Relaxed structures from a DFT study of the 180° domain wall on (11-20) in wurtzite Al0.667Mg0.167Ti0.167N

They can include metastable forms and reference structures, such as a clean host or a free molecule. Learned potentials proposed many of the starting structures, and made any amorphous part.

The alloy with the wall at one place (Al80Mg20N120Ti20), relaxed in r2SCAN+rVV10:
240
Lattice="10.0166 0 0 0 11.0291 0 0.0243 2.7689 23.9641" pbc="T T T"
N 0.334 4.75 0.711
N 2.868 3.043 0.834
Ti 4.817 3.062 0.805
Al 9.672 3.067 0.819
N 5.295 4.875 0.846
N 7.907 8.478 0.774
Al 9.795 8.537 0.825
N 2.778 8.562 0.797
N 0.315 10.357 0.799
Al 2.312 10.35 0.832
Mg 7.309 10.356 0.835
N 7.768 3.045 0.921
Al 7.272 4.832 0.914
Al 2.213 4.877 0.852
Al 4.714 8.527 0.865
N 5.186 10.356 0.886
N 5.194 7.565 2.324
N 2.777 0.32 2.377
Al 4.705 0.287 2.404
Ti 9.831 0.337 2.381
Al 2.265 2.148 2.409
N 5.33 2.091 2.431
N 0.34 2.181 2.408
N 7.762 5.645 2.431
Mg 9.762 5.717 2.415
N 2.779 5.764 2.433
Al 4.708 5.808 2.409
Mg 7.217 7.543 2.438
Al 2.274 7.629 2.379
N 0.347 7.704 2.377
N 7.931 0.402 2.479
Al 7.256 2.197 2.47
N 5.32 4.801 3.936
N 2.59 8.638 3.913
N 2.834 3.012 3.973
Al 4.726 3.021 4.009
Al 2.228 4.829 4.015
Al 7.271 4.862 3.988
Ti 9.94 8.533 4.029
Mg 4.67 8.557 3.971
Al 2.273 10.437 3.979
Ti 7.305 10.424 4.019
N 0.307 10.505 4.032
N 5.402 10.521 3.975
N 7.84 3.015 4.06
Al 9.751 3.065 4.066
N 0.376 4.787 4.137
N 7.942 8.638 4.12
N 7.85 5.823 5.485
N 2.874 11.383 5.457
Al 4.736 11.38 5.524
N 0.342 2.104 5.602
Al 2.25 2.12 5.567
N 5.333 2.128 5.561
Al 7.234 2.155 5.624
N 2.879 5.616 5.599
Ti 4.787 5.716 5.588
Al 9.726 5.723 5.604
N 0.212 7.577 5.646
Mg 2.291 7.574 5.61
Al 7.331 7.588 5.621
N 7.837 11.339 5.632
Al 9.75 11.373 5.626
N 5.41 7.583 5.652
Al 4.708 3.014 7.122
N 5.264 4.764 7.073
N 0.203 10.364 7.145
Mg 2.303 10.376 7.126
N 5.361 10.452 7.099
N 7.905 2.895 7.176
N 2.802 2.986 7.181
Al 9.761 3.04 7.165
N 0.296 4.846 7.203
Al 2.232 4.839 7.217
Mg 7.316 4.866 7.214
Ti 4.809 8.525 7.217
Al 9.727 8.505 7.213
N 7.818 8.553 7.207
Al 7.286 10.359 7.154
N 2.966 8.471 7.309
N 5.383 2.054 8.629
Al 7.277 2.161 8.727
Ti 9.804 11.293 8.748
N 0.331 2.119 8.771
Al 2.26 2.165 8.795
N 2.687 5.763 8.782
Mg 4.759 5.769 8.806
Al 9.784 5.795 8.792
N 0.343 7.636 8.757
Al 2.256 7.57 8.792
Al 7.299 7.607 8.798
N 5.424 7.785 8.834
Ti 4.777 11.333 8.757
N 7.809 11.29 8.757
N 7.917 5.881 8.876
N 2.881 11.386 8.854
N 0.382 10.296 10.235
N 7.884 3.044 10.301
Mg 4.741 3.099 10.328
Al 2.288 10.337 10.322
N 2.687 3.056 10.356
Al 9.818 3.098 10.376
N 0.29 4.899 10.377
Al 2.213 4.89 10.377
N 5.473 4.883 10.393
Al 7.259 4.956 10.375
N 2.847 8.532 10.352
Al 4.747 8.517 10.414
N 7.907 8.537 10.361
Al 9.815 8.477 10.353
Ti 7.291 10.336 10.389
N 5.327 10.403 10.416
Ti 7.326 2.147 11.923
Al 2.189 2.18 11.909
N 0.359 7.621 11.927
Al 2.24 7.568 11.903
N 7.809 11.348 11.863
N 2.799 11.352 11.865
N 5.416 2.014 11.999
N 0.308 2.242 11.977
N 2.715 5.778 11.963
Mg 4.783 5.841 11.967
N 7.865 5.79 12.004
Al 9.768 5.799 11.972
Al 7.292 7.62 12.008
N 5.429 7.81 11.953
Al 4.733 11.31 11.997
Mg 9.874 11.301 11.958
N 7.979 8.541 13.412
N 2.847 8.581 13.365
N 2.839 3.027 13.496
Ti 4.813 3.068 13.529
Al 9.76 3.124 13.51
N 0.285 4.879 13.545
Al 2.232 4.871 13.519
Al 4.803 8.534 13.529
Al 9.809 8.476 13.542
Ti 2.508 10.356 13.514
N 7.81 3.046 13.567
Al 7.295 4.898 13.57
N 0.491 10.3 13.627
Mg 7.256 10.335 13.567
N 5.006 10.452 13.634
N 5.364 4.792 13.654
N 4.962 7.56 15.048
Al 2.919 2.221 15.235
N 4.851 2.153 15.246
N 9.859 2.173 15.187
N 2.337 5.63 15.201
N 7.367 5.668 15.234
Al 0.454 5.801 15.219
Mg 2.871 7.544 15.186
N 0.053 7.613 15.188
Mg 7.855 7.617 15.199
Ti 0.382 11.349 15.173
Al 5.417 11.389 15.217
Al 7.912 2.144 15.254
Al 5.469 5.818 15.263
N 2.314 11.43 15.252
N 7.334 11.408 15.311
Al 0.469 3.136 16.748
N 2.311 3.106 16.702
Al 5.486 3.109 16.774
N 7.394 3.073 16.791
Al 2.95 4.884 16.766
N 4.856 4.864 16.812
Al 7.953 4.908 16.779
N 9.852 4.895 16.8
Al 0.398 8.467 16.777
Mg 5.448 8.495 16.75
Ti 2.86 10.377 16.836
Al 7.919 10.383 16.757
N 9.899 10.387 16.79
N 4.762 10.512 16.763
N 2.306 8.617 16.893
N 7.488 8.653 16.917
N 4.986 13.122 18.269
Mg 2.931 2.205 18.395
Al 7.954 2.223 18.366
N 9.909 2.176 18.355
Al 0.452 5.797 18.353
N 2.328 5.774 18.377
Al 5.41 5.821 18.389
N 7.365 5.811 18.355
N 4.78 7.533 18.354
Al 2.962 7.599 18.417
Al 7.961 7.628 18.357
N 9.885 7.611 18.396
Ti 0.383 11.346 18.4
Ti 5.435 11.364 18.365
N 7.469 11.377 18.357
N 2.267 11.251 18.462
N 7.526 3.069 19.94
Al 7.937 4.908 19.916
N 9.876 4.884 19.946
Al 0.478 8.508 19.946
N 2.333 8.606 19.907
Al 0.457 3.074 20.001
Mg 5.453 3.089 19.995
Al 2.942 4.887 19.968
N 4.809 4.997 19.984
Mg 5.381 8.506 19.967
N 7.511 8.576 19.993
Al 2.923 10.355 20.035
Ti 7.914 10.372 19.966
N 9.876 10.397 20.022
N 4.83 10.537 19.982
N 2.322 3.099 20.1
N 7.387 5.86 21.418
Al 5.488 5.875 21.477
N 7.34 11.353 21.526
Al 7.971 13.195 21.496
N 2.262 5.692 21.588
Ti 0.381 5.78 21.604
Mg 2.966 7.645 21.607
Al 7.929 7.614 21.572
N 9.878 7.676 21.562
Al 0.475 11.334 21.607
N 2.346 11.31 21.585
Al 5.398 11.314 21.597
Al 2.907 13.149 21.572
N 4.775 13.051 21.641
N 9.884 13.131 21.577
N 4.972 7.605 21.71
N 7.224 2.95 22.98
Al 0.473 3.045 23.111
Ti 5.374 2.987 23.14
Al 2.892 4.845 23.118
N 4.871 4.89 23.079
Mg 7.804 4.854 23.099
Al 0.49 8.555 23.138
Al 5.436 8.569 23.146
Al 2.951 10.373 23.144
N 4.916 10.383 23.145
N 9.889 10.368 23.105
N 2.398 3.037 23.169
N 9.936 4.81 23.194
N 7.409 8.505 23.188
Ti 7.927 10.353 23.159
N 2.358 8.659 23.256
